Relaxed structures from a DFT study of AlMe3 adsorbed on bare Ni(111)

They can include metastable forms and reference structures, such as a clean host or a free molecule. Learned potentials proposed many of the starting structures, and made any amorphous part.

A slab (AlC3H9Ni64, net moment 48.5 μB), relaxed in r2SCAN+rVV10 with the first 32 atoms held:
77
Lattice="9.8011 0 0 -4.9006 8.488 0 0 0 27" pbc="T T F"
Ni 0 1.415 5
Ni 2.45 1.415 5
Ni 4.901 1.415 5
Ni 7.351 1.415 5
Ni -1.225 3.537 5
Ni 1.225 3.537 5
Ni 3.675 3.537 5
Ni 6.126 3.537 5
Ni -2.45 5.659 5
Ni 0 5.659 5
Ni 2.45 5.659 5
Ni 4.901 5.659 5
Ni -3.675 7.781 5
Ni -1.225 7.781 5
Ni 1.225 7.781 5
Ni 3.675 7.781 5
Ni 1.225 0.707 7.001
Ni 3.675 0.707 7.001
Ni 6.126 0.707 7.001
Ni 8.576 0.707 7.001
Ni 0 2.829 7.001
Ni 2.45 2.829 7.001
Ni 4.901 2.829 7.001
Ni 7.351 2.829 7.001
Ni -1.225 4.951 7.001
Ni 1.225 4.951 7.001
Ni 3.675 4.951 7.001
Ni 6.126 4.951 7.001
Ni -2.45 7.073 7.001
Ni 0 7.073 7.001
Ni 2.45 7.073 7.001
Ni 4.901 7.073 7.001
Ni 1.24 2.121 8.976
Ni 3.703 2.104 9.009
Ni 6.139 2.113 8.989
Ni -2.433 4.234 8.993
Ni 0.015 4.24 8.992
Ni 2.458 4.239 8.966
Ni 4.911 4.239 8.969
Ni -3.659 6.343 9.037
Ni -1.21 6.351 8.994
Ni 1.221 6.36 9.045
Ni 3.684 6.355 8.974
Ni -4.896 8.483 8.99
Ni -2.438 8.485 8.994
Ni 0.018 8.478 8.991
Ni 2.457 8.479 8.99
Ni -1.221 2.123 9.051
Ni 3.723 3.513 10.946
Ni 6.116 3.542 10.943
Ni -1.242 7.792 10.948
Ni 0.032 1.402 10.976
Ni 2.463 1.406 10.988
Ni 4.917 1.402 11.036
Ni 7.38 1.405 11.03
Ni -1.204 3.523 11.035
Ni 1.262 3.507 10.958
Ni 4.909 5.646 10.989
Ni -2.446 5.656 11.032
Ni 2.479 5.665 10.96
Ni -3.661 7.784 10.982
Ni 1.246 7.766 11.034
Ni 3.729 7.757 10.956
Ni 0.023 5.647 11.059
C 6.145 0.689 12.591
C -1.264 4.953 12.605
Al 2.574 4.22 12.814
H 5.275 1.204 13.043
H 7.049 1.203 12.986
H -1.248 3.923 13.018
H -2.179 5.436 13.009
H 1.265 8.157 13.026
H -0.41 5.483 13.069
C 2.485 4.226 14.761
H 2.352 3.213 15.149
H 1.65 4.834 15.117
H 3.403 4.635 15.192

A slab (AlC3H9Ni64, net moment 49 μB), relaxed in r2SCAN+rVV10 with the first 32 atoms held:
77
Lattice="9.8011 0 0 -4.9006 8.488 0 0 0 27" pbc="T T F"
Ni 0 1.415 5
Ni 2.45 1.415 5
Ni 4.901 1.415 5
Ni 7.351 1.415 5
Ni -1.225 3.537 5
Ni 1.225 3.537 5
Ni 3.675 3.537 5
Ni 6.126 3.537 5
Ni -2.45 5.659 5
Ni 0 5.659 5
Ni 2.45 5.659 5
Ni 4.901 5.659 5
Ni -3.675 7.781 5
Ni -1.225 7.781 5
Ni 1.225 7.781 5
Ni 3.675 7.781 5
Ni 1.225 0.707 7.001
Ni 3.675 0.707 7.001
Ni 6.126 0.707 7.001
Ni 8.576 0.707 7.001
Ni 0 2.829 7.001
Ni 2.45 2.829 7.001
Ni 4.901 2.829 7.001
Ni 7.351 2.829 7.001
Ni -1.225 4.951 7.001
Ni 1.225 4.951 7.001
Ni 3.675 4.951 7.001
Ni 6.126 4.951 7.001
Ni -2.45 7.073 7.001
Ni 0 7.073 7.001
Ni 2.45 7.073 7.001
Ni 4.901 7.073 7.001
Ni -1.209 2.12 8.988
Ni 1.241 2.133 9.003
Ni 3.686 2.12 8.983
Ni 6.139 2.114 8.982
Ni -2.43 4.236 8.987
Ni 0.031 4.231 9.005
Ni 4.906 4.237 8.983
Ni 1.253 6.345 9.008
Ni 3.674 6.348 9.001
Ni -3.666 6.354 8.99
Ni -1.212 6.358 8.963
Ni -4.887 8.481 8.985
Ni -2.435 8.484 8.989
Ni 0.017 8.473 8.987
Ni 2.46 8.475 8.988
Ni 2.451 4.242 9.051
Ni -0.004 5.66 10.915
Ni 0.007 1.382 10.953
Ni 2.488 1.381 10.954
Ni 4.932 1.395 10.971
Ni 7.367 1.405 10.969
Ni -1.223 3.529 10.972
Ni 3.733 3.5 10.952
Ni 6.157 3.519 10.971
Ni -2.426 5.648 10.968
Ni 4.946 5.645 10.955
Ni -3.648 7.765 10.968
Ni -1.203 7.764 10.967
Ni 1.237 7.781 10.973
Ni 3.705 7.794 10.951
Ni 1.233 3.483 11.167
Ni 2.507 5.672 11.163
Al 1.052 5.061 12.951
H 4.138 5.595 13.044
H 2.233 2.286 13.181
C 1.326 2.903 13.183
C 3.069 5.811 13.188
H 0.458 2.256 13.337
H 2.986 6.836 13.56
H 2.86 5.156 14.058
H 1.413 3.427 14.159
H -0.065 6.806 14.432
H -0.937 5.284 14.531
C 0.064 5.723 14.503
H 0.553 5.505 15.458

A slab (AlC3H9Ni64, net moment 48.7 μB), relaxed in r2SCAN+rVV10 with the first 32 atoms held:
77
Lattice="9.8011 0 0 -4.9006 8.488 0 0 0 27" pbc="T T F"
Ni 0 1.415 5
Ni 2.45 1.415 5
Ni 4.901 1.415 5
Ni 7.351 1.415 5
Ni -1.225 3.537 5
Ni 1.225 3.537 5
Ni 3.675 3.537 5
Ni 6.126 3.537 5
Ni -2.45 5.659 5
Ni 0 5.659 5
Ni 2.45 5.659 5
Ni 4.901 5.659 5
Ni -3.675 7.781 5
Ni -1.225 7.781 5
Ni 1.225 7.781 5
Ni 3.675 7.781 5
Ni 1.225 0.707 7.001
Ni 3.675 0.707 7.001
Ni 6.126 0.707 7.001
Ni 8.576 0.707 7.001
Ni 0 2.829 7.001
Ni 2.45 2.829 7.001
Ni 4.901 2.829 7.001
Ni 7.351 2.829 7.001
Ni -1.225 4.951 7.001
Ni 1.225 4.951 7.001
Ni 3.675 4.951 7.001
Ni 6.126 4.951 7.001
Ni -2.45 7.073 7.001
Ni 0 7.073 7.001
Ni 2.45 7.073 7.001
Ni 4.901 7.073 7.001
Ni -1.216 2.117 8.992
Ni 1.244 2.126 9.011
Ni 3.691 2.106 8.989
Ni 6.13 2.109 8.992
Ni -2.437 4.247 8.992
Ni 0.014 4.246 8.994
Ni 2.455 4.243 9
Ni 4.907 4.24 8.976
Ni -1.192 6.347 8.998
Ni -3.654 6.36 8.989
Ni 1.226 6.365 9.022
Ni 3.678 6.362 8.998
Ni -2.447 8.486 8.95
Ni 0.033 8.469 8.998
Ni 2.455 8.475 8.994
Ni 4.906 8.469 9.011
Ni 2.511 5.623 10.943
Ni -1.244 7.792 10.888
Ni 0.024 1.4 10.955
Ni 2.467 1.402 10.968
Ni 4.909 1.402 10.989
Ni 7.363 1.439 10.955
Ni -1.24 3.514 10.956
Ni 1.24 3.52 11.038
Ni 3.719 3.513 10.968
Ni 6.138 3.529 10.974
Ni 4.943 5.632 10.967
Ni -2.436 5.658 10.989
Ni -3.656 7.772 10.968
Ni 3.698 7.777 11.036
Ni 0.022 5.601 11.142
Ni 1.286 7.788 11.143
H 1.117 3.542 12.79
C 0.554 4.539 12.786
Al -0.34 7.266 12.849
C 2.475 7.825 12.786
H 3.62 7.871 12.788
H -0.352 4.28 13.347
H 7.126 0.233 13.368
H 1.203 5.129 13.446
H 2.311 6.948 13.424
C -0.413 7.306 14.791
H -1.272 6.734 15.15
H -0.533 8.334 15.143
H 0.484 6.894 15.26

A slab (AlC3H9Ni64, net moment 49.3 μB), relaxed in r2SCAN+rVV10 with the first 32 atoms held:
77
Lattice="9.8011 0 0 -4.9006 8.488 0 0 0 27" pbc="T T F"
Ni 0 1.415 5
Ni 2.45 1.415 5
Ni 4.901 1.415 5
Ni 7.351 1.415 5
Ni -1.225 3.537 5
Ni 1.225 3.537 5
Ni 3.675 3.537 5
Ni 6.126 3.537 5
Ni -2.45 5.659 5
Ni 0 5.659 5
Ni 2.45 5.659 5
Ni 4.901 5.659 5
Ni -3.675 7.781 5
Ni -1.225 7.781 5
Ni 1.225 7.781 5
Ni 3.675 7.781 5
Ni 1.225 0.707 7.001
Ni 3.675 0.707 7.001
Ni 6.126 0.707 7.001
Ni 8.576 0.707 7.001
Ni 0 2.829 7.001
Ni 2.45 2.829 7.001
Ni 4.901 2.829 7.001
Ni 7.351 2.829 7.001
Ni -1.225 4.951 7.001
Ni 1.225 4.951 7.001
Ni 3.675 4.951 7.001
Ni 6.126 4.951 7.001
Ni -2.45 7.073 7.001
Ni 0 7.073 7.001
Ni 2.45 7.073 7.001
Ni 4.901 7.073 7.001
Ni 4.917 0.002 8.987
Ni -1.216 2.132 9.005
Ni 1.227 2.112 8.991
Ni 3.694 2.114 8.989
Ni 6.141 2.136 9
Ni -2.438 4.221 9.036
Ni -0.006 4.228 9.01
Ni 2.465 4.236 8.987
Ni 4.917 4.236 8.988
Ni -1.223 6.351 8.988
Ni 1.237 6.361 8.983
Ni 3.702 6.357 9.014
Ni 6.133 6.35 8.996
Ni -4.893 8.483 8.986
Ni -2.44 8.479 8.981
Ni 2.465 8.478 8.96
Ni 7.364 1.376 10.912
Ni 0.024 1.387 10.976
Ni 2.469 1.395 10.974
Ni 4.921 1.391 10.979
Ni 1.265 3.519 10.955
Ni 3.661 3.506 10.954
Ni 4.911 5.644 11.033
Ni -2.4 5.683 10.951
Ni 0.03 5.674 10.954
Ni 2.449 5.653 10.962
Ni -3.653 7.787 10.967
Ni -1.203 7.781 10.971
Ni 1.247 7.77 10.968
Ni 3.69 7.774 10.968
Ni 6.099 3.547 11.107
Ni -1.184 3.526 11.165
C 5.435 4.499 12.773
H 4.896 5.51 12.784
H -0.108 4.194 12.935
Al 7.285 2.472 12.956
H 4.723 3.862 13.31
C -0.896 3.619 13.446
H 6.262 4.734 13.457
H -0.357 2.867 14.034
H -1.367 4.335 14.131
H 5.488 1.372 14.412
C 6.492 1.764 14.594
H 7.098 0.937 14.976
H 6.429 2.518 15.383

A slab (AlC3H9Ni64, net moment 49.2 μB), relaxed in r2SCAN+rVV10 with the first 32 atoms held:
77
Lattice="9.8011 0 0 -4.9006 8.488 0 0 0 27" pbc="T T F"
Ni 0 1.415 5
Ni 2.45 1.415 5
Ni 4.901 1.415 5
Ni 7.351 1.415 5
Ni -1.225 3.537 5
Ni 1.225 3.537 5
Ni 3.675 3.537 5
Ni 6.126 3.537 5
Ni -2.45 5.659 5
Ni 0 5.659 5
Ni 2.45 5.659 5
Ni 4.901 5.659 5
Ni -3.675 7.781 5
Ni -1.225 7.781 5
Ni 1.225 7.781 5
Ni 3.675 7.781 5
Ni 1.225 0.707 7.001
Ni 3.675 0.707 7.001
Ni 6.126 0.707 7.001
Ni 8.576 0.707 7.001
Ni 0 2.829 7.001
Ni 2.45 2.829 7.001
Ni 4.901 2.829 7.001
Ni 7.351 2.829 7.001
Ni -1.225 4.951 7.001
Ni 1.225 4.951 7.001
Ni 3.675 4.951 7.001
Ni 6.126 4.951 7.001
Ni -2.45 7.073 7.001
Ni 0 7.073 7.001
Ni 2.45 7.073 7.001
Ni 4.901 7.073 7.001
Ni -1.213 2.107 8.965
Ni 1.239 2.112 8.962
Ni 3.689 2.107 8.992
Ni 6.137 2.109 8.969
Ni -2.431 4.231 8.991
Ni 0.009 4.246 9.026
Ni 2.459 4.239 8.988
Ni 4.914 4.236 8.992
Ni -3.664 6.366 8.989
Ni -1.209 6.359 8.991
Ni 1.237 6.365 8.993
Ni 3.684 6.378 9.016
Ni -2.428 8.473 9.015
Ni 0.016 8.477 8.991
Ni 2.461 8.465 9.044
Ni 4.899 8.474 9.004
Ni 0.041 1.423 10.931
Ni 7.359 1.429 10.945
Ni 2.485 5.61 10.946
Ni 2.465 1.41 10.97
Ni 4.918 1.439 10.957
Ni -1.209 3.509 10.991
Ni 1.252 3.513 10.974
Ni 3.694 3.52 10.979
Ni 6.142 3.52 10.976
Ni -2.46 5.622 10.958
Ni 0.016 5.631 11.028
Ni 4.933 5.628 10.961
Ni -3.646 7.769 10.973
Ni -1.218 7.772 11.024
Ni 1.233 7.775 11.031
Ni 3.698 7.766 11.19
C -0.014 7.049 12.58
Al 8.64 1.02 12.922
H -0.011 6.022 13.001
H 3.717 6.503 12.998
H -0.91 7.55 13.004
H 0.858 7.568 13.022
C 3.775 7.508 13.439
H 4.709 7.519 14.012
H 2.932 7.559 14.141
H -1.145 3.104 14.412
C 8.608 2.029 14.595
H -0.351 1.756 15.239
H 7.688 1.826 15.152

A slab (AlC3H9Ni64, net moment 48.5 μB), relaxed in r2SCAN+rVV10 with the first 32 atoms held:
77
Lattice="9.8011 0 0 -4.9006 8.488 0 0 0 27" pbc="T T F"
Ni 0 1.415 5
Ni 2.45 1.415 5
Ni 4.901 1.415 5
Ni 7.351 1.415 5
Ni -1.225 3.537 5
Ni 1.225 3.537 5
Ni 3.675 3.537 5
Ni 6.126 3.537 5
Ni -2.45 5.659 5
Ni 0 5.659 5
Ni 2.45 5.659 5
Ni 4.901 5.659 5
Ni -3.675 7.781 5
Ni -1.225 7.781 5
Ni 1.225 7.781 5
Ni 3.675 7.781 5
Ni 1.225 0.707 7.001
Ni 3.675 0.707 7.001
Ni 6.126 0.707 7.001
Ni 8.576 0.707 7.001
Ni 0 2.829 7.001
Ni 2.45 2.829 7.001
Ni 4.901 2.829 7.001
Ni 7.351 2.829 7.001
Ni -1.225 4.951 7.001
Ni 1.225 4.951 7.001
Ni 3.675 4.951 7.001
Ni 6.126 4.951 7.001
Ni -2.45 7.073 7.001
Ni 0 7.073 7.001
Ni 2.45 7.073 7.001
Ni 4.901 7.073 7.001
Ni 0.011 0.003 8.986
Ni -1.212 2.119 9.008
Ni 1.232 2.117 9.029
Ni 3.686 2.115 8.966
Ni 6.152 2.108 9.009
Ni 0.016 4.233 8.995
Ni 2.456 4.223 8.991
Ni 4.913 4.228 8.971
Ni 7.359 4.223 9.009
Ni -3.663 6.36 8.988
Ni -1.203 6.369 9.018
Ni 1.235 6.357 9.006
Ni 3.684 6.37 9.015
Ni -2.435 8.487 8.973
Ni 0.012 8.484 8.973
Ni 2.463 8.485 8.988
Ni 0.03 1.373 11.015
Ni 2.466 1.391 10.961
Ni 4.941 1.387 10.957
Ni 7.366 1.405 11.033
Ni 3.698 3.543 10.955
Ni 6.131 3.528 10.982
Ni -1.203 3.569 11.018
Ni 0.022 5.643 11.04
Ni 4.924 5.64 10.974
Ni -2.462 5.662 10.964
Ni 2.494 5.655 10.962
Ni -3.626 7.748 10.956
Ni -1.205 7.779 10.986
Ni 1.216 7.754 10.958
Ni 3.696 7.754 11.022
Ni 1.24 3.532 11.07
C 8.6 0.695 12.58
C -0.016 4.248 12.624
Al 3.742 2.106 12.814
H -0.308 1.185 13.017
H 7.715 1.207 13.013
H -0.929 3.75 13.014
H -0.035 5.276 13.04
H 3.688 8.153 12.993
H 0.845 3.74 13.095
C 3.689 2.138 14.762
H 3.213 3.051 15.129
H 3.13 1.284 15.153
H 4.698 2.098 15.18

A slab (AlC3H9Ni64, net moment 38.8 μB), relaxed in rev-vdW-DF2 with the first 32 atoms held:
77
Lattice="9.8913 0 0 -4.9457 8.5661 0 0 0 27.2484" pbc="T T F"
Ni 0 1.428 5.046
Ni 2.472 1.428 5.046
Ni 4.946 1.428 5.046
Ni 7.419 1.428 5.046
Ni -1.236 3.57 5.046
Ni 1.236 3.57 5.046
Ni 3.709 3.57 5.046
Ni 6.182 3.57 5.046
Ni -2.473 5.711 5.046
Ni 0 5.711 5.046
Ni 2.473 5.711 5.046
Ni 4.946 5.711 5.046
Ni -3.709 7.853 5.046
Ni -1.236 7.853 5.046
Ni 1.236 7.853 5.046
Ni 3.709 7.853 5.046
Ni 1.236 0.714 7.065
Ni 3.709 0.714 7.065
Ni 6.182 0.714 7.065
Ni 8.655 0.714 7.065
Ni 0 2.855 7.065
Ni 2.472 2.855 7.065
Ni 4.946 2.855 7.065
Ni 7.419 2.855 7.065
Ni -1.236 4.997 7.065
Ni 1.236 4.997 7.065
Ni 3.709 4.997 7.065
Ni 6.182 4.997 7.065
Ni -2.473 7.138 7.065
Ni 0 7.138 7.065
Ni 2.473 7.138 7.065
Ni 4.946 7.138 7.065
Ni -1.234 6.423 9.05
Ni 2.479 0.001 9.071
Ni -1.229 2.14 9.071
Ni 3.714 2.144 9.069
Ni 6.187 2.138 9.072
Ni 1.246 2.155 9.093
Ni -2.458 4.28 9.075
Ni 0.027 4.265 9.096
Ni 4.946 4.278 9.068
Ni 1.264 6.41 9.096
Ni 3.702 6.408 9.094
Ni 6.185 6.418 9.071
Ni -4.937 8.561 9.067
Ni 0.009 8.555 9.075
Ni 2.477 8.56 9.071
Ni 2.463 4.289 9.153
Ni -0.008 1.403 11.046
Ni -0.015 5.719 11.017
Ni 3.726 7.87 11.046
Ni 2.498 1.401 11.054
Ni 4.963 1.415 11.071
Ni 7.421 1.426 11.069
Ni 3.754 3.545 11.061
Ni -1.24 3.566 11.074
Ni 6.201 3.56 11.071
Ni -2.458 5.709 11.068
Ni 4.981 5.702 11.053
Ni -3.695 7.843 11.065
Ni -1.227 7.84 11.068
Ni 1.237 7.857 11.073
Ni 1.237 3.507 11.297
Ni 2.524 5.741 11.301
Al 1.032 5.106 13.056
H 1.982 2.041 13.166
H 4.138 5.899 13.164
C 1.323 2.923 13.287
C 3.043 5.967 13.304
H 0.355 2.563 13.668
H 2.825 6.968 13.705
H 1.831 3.437 14.137
H 2.898 5.241 14.138
H -0.95 5.188 14.67
C 0.049 5.652 14.662
H -0.096 6.743 14.664
H 0.564 5.373 15.595

A slab (AlC3H9Ni64, net moment 39.2 μB), relaxed in vdW-DF2 with the first 32 atoms held:
77
Lattice="10.2343 0 0 -5.1172 8.8632 0 0 0 28.1934" pbc="T T F"
Ni 0 1.478 5.221
Ni 2.558 1.478 5.221
Ni 5.118 1.478 5.221
Ni 7.676 1.478 5.221
Ni -1.279 3.693 5.221
Ni 1.279 3.693 5.221
Ni 3.837 3.693 5.221
Ni 6.397 3.693 5.221
Ni -2.558 5.909 5.221
Ni 0 5.909 5.221
Ni 2.558 5.909 5.221
Ni 5.118 5.909 5.221
Ni -3.837 8.125 5.221
Ni -1.279 8.125 5.221
Ni 1.279 8.125 5.221
Ni 3.837 8.125 5.221
Ni 1.279 0.738 7.31
Ni 3.837 0.738 7.31
Ni 6.397 0.738 7.31
Ni 8.955 0.738 7.31
Ni 0 2.954 7.31
Ni 2.558 2.954 7.31
Ni 5.118 2.954 7.31
Ni 7.676 2.954 7.31
Ni -1.279 5.17 7.31
Ni 1.279 5.17 7.31
Ni 3.837 5.17 7.31
Ni 6.397 5.17 7.31
Ni -2.558 7.386 7.31
Ni 0 7.386 7.31
Ni 2.558 7.386 7.31
Ni 5.118 7.386 7.31
Ni 0.003 0.003 9.385
Ni 2.556 0.004 9.386
Ni -1.277 2.218 9.382
Ni 1.279 2.242 9.426
Ni 3.836 2.218 9.382
Ni 6.396 2.216 9.387
Ni -2.55 4.431 9.386
Ni 0.025 4.42 9.44
Ni 2.535 4.418 9.438
Ni 5.11 4.431 9.385
Ni -3.838 6.646 9.384
Ni -1.275 6.64 9.383
Ni 1.279 6.641 9.39
Ni 3.834 6.64 9.383
Ni 0 8.861 9.386
Ni 2.559 8.86 9.386
Ni -0.016 1.464 11.43
Ni 2.57 1.462 11.433
Ni -1.302 3.689 11.443
Ni 3.855 3.69 11.446
Ni -2.564 5.91 11.445
Ni 5.118 5.91 11.444
Ni -1.282 8.124 11.448
Ni 3.836 8.126 11.447
Ni 5.121 1.474 11.455
Ni 7.667 1.475 11.454
Ni 6.393 3.692 11.456
Ni 0.001 5.923 11.468
Ni 2.552 5.922 11.467
Ni -3.841 8.12 11.452
Ni 1.277 8.135 11.456
Ni 1.279 3.689 11.864
Al 1.299 5.435 13.748
H 1.991 2.314 13.856
C 1.26 3.124 13.884
H 0.269 2.716 14.085
H -1.287 5.412 14.359
H 3.881 5.515 14.376
H 3.131 7.1 14.576
C -0.385 5.921 14.707
C 2.966 6.025 14.687
H -0.573 6.998 14.663
H 1.555 3.677 14.795
H -0.238 5.658 15.764
H 2.818 5.828 15.758

A slab (AlC3H9Ni64, net moment 37.9 μB), relaxed in rev-vdW-DF2 with the first 32 atoms held:
77
Lattice="9.8913 0 0 -4.9457 8.5661 0 0 0 27.2484" pbc="T T F"
Ni 0 1.428 5.046
Ni 2.472 1.428 5.046
Ni 4.946 1.428 5.046
Ni 7.419 1.428 5.046
Ni -1.236 3.57 5.046
Ni 1.236 3.57 5.046
Ni 3.709 3.57 5.046
Ni 6.182 3.57 5.046
Ni -2.473 5.711 5.046
Ni 0 5.711 5.046
Ni 2.473 5.711 5.046
Ni 4.946 5.711 5.046
Ni -3.709 7.853 5.046
Ni -1.236 7.853 5.046
Ni 1.236 7.853 5.046
Ni 3.709 7.853 5.046
Ni 1.236 0.714 7.065
Ni 3.709 0.714 7.065
Ni 6.182 0.714 7.065
Ni 8.655 0.714 7.065
Ni 0 2.855 7.065
Ni 2.472 2.855 7.065
Ni 4.946 2.855 7.065
Ni 7.419 2.855 7.065
Ni -1.236 4.997 7.065
Ni 1.236 4.997 7.065
Ni 3.709 4.997 7.065
Ni 6.182 4.997 7.065
Ni -2.473 7.138 7.065
Ni 0 7.138 7.065
Ni 2.473 7.138 7.065
Ni 4.946 7.138 7.065
Ni 0.006 0.002 9.078
Ni -1.231 2.144 9.096
Ni 1.231 2.144 9.102
Ni 3.715 2.139 9.057
Ni 6.204 2.135 9.087
Ni 0.007 4.279 9.088
Ni 2.467 4.27 9.08
Ni 4.955 4.276 9.066
Ni 7.424 4.271 9.088
Ni -3.704 6.419 9.065
Ni -1.223 6.424 9.094
Ni 1.236 6.416 9.081
Ni 3.713 6.432 9.085
Ni -2.464 8.563 9.065
Ni 0.003 8.562 9.062
Ni 2.481 8.564 9.082
Ni 1.217 7.833 11.05
Ni 0.022 1.393 11.114
Ni 2.474 1.408 11.066
Ni 4.977 1.406 11.061
Ni 7.42 1.424 11.126
Ni -1.23 3.603 11.121
Ni 3.721 3.587 11.065
Ni 6.176 3.564 11.085
Ni -2.496 5.723 11.057
Ni 0.011 5.709 11.142
Ni 2.504 5.712 11.055
Ni 4.959 5.697 11.069
Ni -3.67 7.829 11.055
Ni 3.719 7.828 11.125
Ni -1.227 7.859 11.089
Ni 1.248 3.57 11.161
C 8.67 0.686 12.66
C -0.034 4.316 12.705
Al 3.758 2.128 12.918
H -0.32 1.184 13.097
H 7.778 1.212 13.088
H -0.948 3.817 13.116
H -0.032 5.347 13.138
H 3.706 8.221 13.097
H 0.844 3.792 13.155
C 3.716 2.151 14.878
H 2.705 2.384 15.247
H 4.011 1.171 15.284
H 4.407 2.911 15.271

A slab (AlC3H9Ni64, net moment 38 μB), relaxed in vdW-DF2 with the first 32 atoms held:
77
Lattice="10.2343 0 0 -5.1172 8.8632 0 0 0 28.1934" pbc="T T F"
Ni 0 1.478 5.221
Ni 2.558 1.478 5.221
Ni 5.118 1.478 5.221
Ni 7.676 1.478 5.221
Ni -1.279 3.693 5.221
Ni 1.279 3.693 5.221
Ni 3.837 3.693 5.221
Ni 6.397 3.693 5.221
Ni -2.558 5.909 5.221
Ni 0 5.909 5.221
Ni 2.558 5.909 5.221
Ni 5.118 5.909 5.221
Ni -3.837 8.125 5.221
Ni -1.279 8.125 5.221
Ni 1.279 8.125 5.221
Ni 3.837 8.125 5.221
Ni 1.279 0.738 7.31
Ni 3.837 0.738 7.31
Ni 6.397 0.738 7.31
Ni 8.955 0.738 7.31
Ni 0 2.954 7.31
Ni 2.558 2.954 7.31
Ni 5.118 2.954 7.31
Ni 7.676 2.954 7.31
Ni -1.279 5.17 7.31
Ni 1.279 5.17 7.31
Ni 3.837 5.17 7.31
Ni 6.397 5.17 7.31
Ni -2.558 7.386 7.31
Ni 0 7.386 7.31
Ni 2.558 7.386 7.31
Ni 5.118 7.386 7.31
Ni 0.002 0.002 9.397
Ni 5.116 0 9.373
Ni -1.274 2.216 9.398
Ni 1.262 2.211 9.414
Ni 3.839 2.215 9.377
Ni 6.417 2.206 9.411
Ni 0.009 4.447 9.413
Ni 2.558 4.427 9.377
Ni 5.119 4.426 9.381
Ni 7.673 4.428 9.384
Ni -3.833 6.644 9.384
Ni -1.259 6.641 9.422
Ni 1.267 6.633 9.407
Ni 3.836 6.664 9.416
Ni -2.549 8.861 9.379
Ni 2.558 8.859 9.396
Ni -1.283 3.728 11.425
Ni 2.56 5.904 11.444
Ni -3.806 8.103 11.432
Ni 1.246 8.106 11.419
Ni 0.001 1.474 11.521
Ni 2.54 1.461 11.472
Ni 5.135 1.465 11.468
Ni 7.67 1.48 11.515
Ni 1.287 3.692 11.454
Ni 3.839 3.723 11.474
Ni 6.387 3.698 11.463
Ni -2.567 5.908 11.45
Ni 5.122 5.903 11.454
Ni -1.284 8.131 11.46
Ni 3.841 8.117 11.517
Ni 0.001 5.906 11.746
C 8.972 0.731 13.204
Al 3.843 2.22 13.336
H -0.382 1.238 13.625
H 8.085 1.239 13.611
H 3.852 8.571 13.609
C 0.003 5.906 13.732
H 0.587 5.054 14.082
H -1.028 5.828 14.081
H 0.451 6.838 14.081
C 3.832 2.208 15.309
H 4.03 1.203 15.691
H 2.86 2.534 15.691
H 4.597 2.883 15.704
